Relaxed crystal structures

Zn3PIBr2 (Pm), relaxed in r2SCAN+rVV10:
{"group": "Pm", "cell": {"a": 6.714, "b": 4.042, "c": 6.916, "beta": 91.92}, "sites": [["Zn", "1a", 0, 0, 0], ["Zn", "1a", 0.4703, 0, 0.7345], ["Zn", "1b", 0.036, 0.5, 0.5754], ["P", "1a", 0.1315, 0, 0.7016], ["I", "1b", 0.6264, 0.5, 0.5276], ["Br", "1a", 0.6419, 0, 0.0489], ["Br", "1b", 0.1176, 0.5, 0.2029]]}

PbZn2PI3 (Pm), relaxed in r2SCAN+rVV10:
{"group": "Pm", "cell": {"a": 7.077, "b": 4.174, "c": 8.045, "beta": 102.51}, "sites": [["Zn", "1a", 0, 0, 0], ["Zn", "1a", 0.4092, 0, 0.8022], ["Pb", "1b", 0.9464, 0.5, 0.5259], ["P", "1a", 0.0788, 0, 0.739], ["I", "1b", 0.5384, 0.5, 0.6352], ["I", "1a", 0.6631, 0, 0.0936], ["I", "1b", 0.1851, 0.5, 0.181]]}

PbZn2PI3 (Amm2), relaxed in r2SCAN+rVV10:
{"group": "Amm2", "cell": {"a": 4.172, "b": 12.998, "c": 8.778}, "sites": [["P", "2a", 0, 0, 0], ["Zn", "4d", 0, 0.1209, 0.1895], ["I", "2a", 0, 0, 0.4414], ["Pb", "2b", 0.5, 0, 0.8014], ["I", "4e", 0.5, 0.2491, 0.2203]]}

PbZn5P2Br6 (Pm), relaxed in r2SCAN+rVV10:
{"group": "Pm", "cell": {"a": 6.631, "b": 3.993, "c": 14.412, "beta": 97.89}, "sites": [["Zn", "1a", 0, 0, 0], ["Zn", "1a", 0.4542, 0, 0.8926], ["Pb", "1b", 0.9914, 0.5, 0.7362], ["P", "1a", 0.1114, 0, 0.8579], ["Br", "1b", 0.5956, 0.5, 0.8136], ["Br", "1a", 0.661, 0, 0.0439], ["Br", "1b", 0.1644, 0.5, 0.0936], ["Zn", "1a", 0.1825, 0, 0.4808], ["Zn", "1a", 0.6159, 0, 0.3526], ["Zn", "1b", 0.153, 0.5, 0.274], ["P", "1a", 0.2694, 0, 0.3336], ["Br", "1b", 0.7552, 0.5, 0.2702], ["Br", "1a", 0.8209, 0, 0.5068], ["Br", "1b", 0.318, 0.5, 0.5778]]}

BaZnSbP (Imm2), relaxed in r2SCAN:
{"group": "Imm2", "cell": {"a": 4.268, "b": 23.121, "c": 4.293}, "sites": [["Ba", "4d", 0, 0.1242, 0], ["Zn", "4d", 0, 0.2499, 0.5006], ["P", "4d", 0, 0.3076, 0.0007], ["Sb", "2a", 0, 0, 0.5059], ["Sb", "2b", 0, 0.5, 0.4643]]}

BaZnAsP (Imm2), relaxed in r2SCAN+rVV10:
{"group": "Imm2", "cell": {"a": 4.023, "b": 22.864, "c": 4.122}, "sites": [["Ba", "4d", 0, 0.115, 0], ["Zn", "4d", 0, 0.25, 0.5022], ["P", "4d", 0, 0.3117, 0.0024], ["As", "2a", 0, 0, 0.5142], ["As", "2b", 0, 0.5, 0.3995]]}

SrZnAsP (Imm2), relaxed in r2SCAN:
{"group": "Imm2", "cell": {"a": 3.972, "b": 21.856, "c": 4.053}, "sites": [["Sr", "4d", 0, 0.113, 0], ["Zn", "4d", 0, 0.25, 0.5007], ["P", "4d", 0, 0.3165, 0.0003], ["As", "2a", 0, 0, 0.5124], ["As", "2b", 0, 0.5, 0.4085]]}

Sr2Zn2SbP3 (Imm2), relaxed in r2SCAN:
{"group": "Imm2", "cell": {"a": 4.074, "b": 21.982, "c": 4.034}, "sites": [["Sr", "4d", 0, 0.1159, 0], ["Zn", "4d", 0, 0.2501, 0.4996], ["P", "4d", 0, 0.3154, -0.0004], ["P", "2a", 0, 0, 0.4953], ["Sb", "2b", 0, 0.5, 0.4041]]}

PbZn11P4I12 (Pm), relaxed in r2SCAN+rVV10:
{"group": "Pm", "cell": {"a": 13.91, "b": 4.133, "c": 16.739, "beta": 117.47}, "sites": [["Zn", "1a", 0, 0, 0], ["P", "1a", 0.9922, 0, 0.861], ["Zn", "1a", 0.1595, 0, 0.8671], ["Pb", "1b", 0.8807, 0.5, 0.7513], ["I", "1b", 0.1884, 0.5, 0.7708], ["I", "1a", 0.3257, 0, 0.0265], ["I", "1b", 0.1212, 0.5, 0.1057], ["Zn", "1a", 0.4863, 0, 0.9878], ["P", "1a", 0.4717, 0, 0.8462], ["Zn", "1a", 0.6495, 0, 0.8747], ["Zn", "1b", 0.4017, 0.5, 0.7877], ["I", "1b", 0.6767, 0.5, 0.7825], ["I", "1a", 0.8276, 0, 0.0268], ["I", "1b", 0.6129, 0.5, 0.0869], ["Zn", "1a", 0.7559, 0, 0.4662], ["P", "1a", 0.7403, 0, 0.3241], ["Zn", "1a", 0.9187, 0, 0.3514], ["Zn", "1b", 0.6677, 0.5, 0.2711], ["I", "1b", 0.9623, 0.5, 0.265], ["I", "1a", 0.0908, 0, 0.5101], ["I", "1b", 0.8869, 0.5, 0.5526], ["Zn", "1a", 0.2662, 0, 0.4901], ["P", "1a", 0.2564, 0, 0.3498], ["Zn", "1a", 0.4285, 0, 0.3631], ["Zn", "1b", 0.179, 0.5, 0.2945], ["I", "1b", 0.4606, 0.5, 0.2698], ["I", "1a", 0.6048, 0, 0.52], ["I", "1b", 0.375, 0.5, 0.6026]]}

K2Zn2BiP (Pmm2), relaxed in r2SCAN+rVV10:
{"group": "Pmm2", "cell": {"a": 4.303, "b": 5.239, "c": 7.532}, "sites": [["Zn", "1a", 0, 0, 0], ["Bi", "1c", 0.5, 0, 0.2001], ["Zn", "1c", 0.5, 0, 0.5574], ["P", "1a", 0, 0, 0.694], ["K", "1b", 0, 0.5, 0.3753], ["K", "1d", 0.5, 0.5, 0.8588]]}

K2Zn2SbP (Pmm2), relaxed in r2SCAN:
{"group": "Pmm2", "cell": {"a": 4.271, "b": 5.267, "c": 7.43}, "sites": [["Zn", "1a", 0, 0, 0], ["Sb", "1c", 0.5, 0, 0.1919], ["Zn", "1c", 0.5, 0, 0.5452], ["P", "1a", 0, 0, 0.6884], ["K", "1b", 0, 0.5, 0.3648], ["K", "1d", 0.5, 0.5, 0.8526]]}

K4Zn4BiP3 (Pmm2), relaxed in r2SCAN:
{"group": "Pmm2", "cell": {"a": 4.182, "b": 5.221, "c": 14.592}, "sites": [["Zn", "1a", 0, 0, 0], ["Bi", "1c", 0.5, 0, 0.1074], ["Zn", "1c", 0.5, 0, 0.293], ["P", "1a", 0, 0, 0.367], ["Zn", "1a", 0, 0, 0.5276], ["P", "1c", 0.5, 0, 0.6047], ["Zn", "1c", 0.5, 0, 0.765], ["P", "1a", 0, 0, 0.842], ["K", "1b", 0, 0.5, 0.1975], ["K", "1d", 0.5, 0.5, 0.4463], ["K", "1b", 0, 0.5, 0.6867], ["K", "1d", 0.5, 0.5, 0.9294]]}

K4Zn4BiP3 (Cm), relaxed in r2SCAN+rVV10:
{"group": "Cm", "cell": {"a": 12.628, "b": 4.166, "c": 14.551, "beta": 125.02}, "sites": [["Zn", "2a", 0.0144, 0, 0.0072], ["Bi", "2a", 0.5108, 0, 0.8973], ["Zn", "2a", 0.5126, 0, 0.7131], ["P", "2a", 0.0081, 0, 0.6374], ["Zn", "2a", 0.0108, 0, 0.4778], ["P", "2a", 0.5113, 0, 0.4006], ["Zn", "2a", 0.5126, 0, 0.2405], ["P", "2a", 0.0149, 0, 0.1648], ["K", "2a", 0.2655, 0, 0.9464], ["K", "2a", 0.7572, 0, 0.6811], ["K", "2a", 0.2607, 0, 0.4393], ["K", "2a", 0.7658, 0, 0.2]]}

Na4Zn4BiP3 (Amm2), relaxed in r2SCAN+rVV10:
{"group": "Amm2", "cell": {"a": 4.121, "b": 8.232, "c": 14.164}, "sites": [["Zn", "2b", 0.5, 0, 0.993], ["Zn", "2b", 0.5, 0, 0.4957], ["Zn", "4d", 0, 0.255, -0.005], ["Bi", "2a", 0, 0, 0.1221], ["P", "2a", 0, 0, 0.5958], ["P", "4e", 0.5, 0.2486, 0.8933], ["Na", "4e", 0.5, 0.2729, 0.1793], ["Na", "2a", 0, 0, 0.8258], ["Na", "2a", 0, 0, 0.3344]]}

Zn2Sn2SbP3 (Pmm2), relaxed in r2SCAN+rVV10:
{"group": "Pmm2", "cell": {"a": 4.107, "b": 8.198, "c": 5.771}, "sites": [["Sn", "1a", 0, 0, 0], ["Sn", "1b", 0, 0.5, 0.0433], ["Sb", "1c", 0.5, 0, 0.3152], ["P", "1d", 0.5, 0.5, 0.3035], ["Zn", "2h", 0.5, 0.2726, 0.5498], ["P", "2g", 0, 0.2617, 0.7594]]}
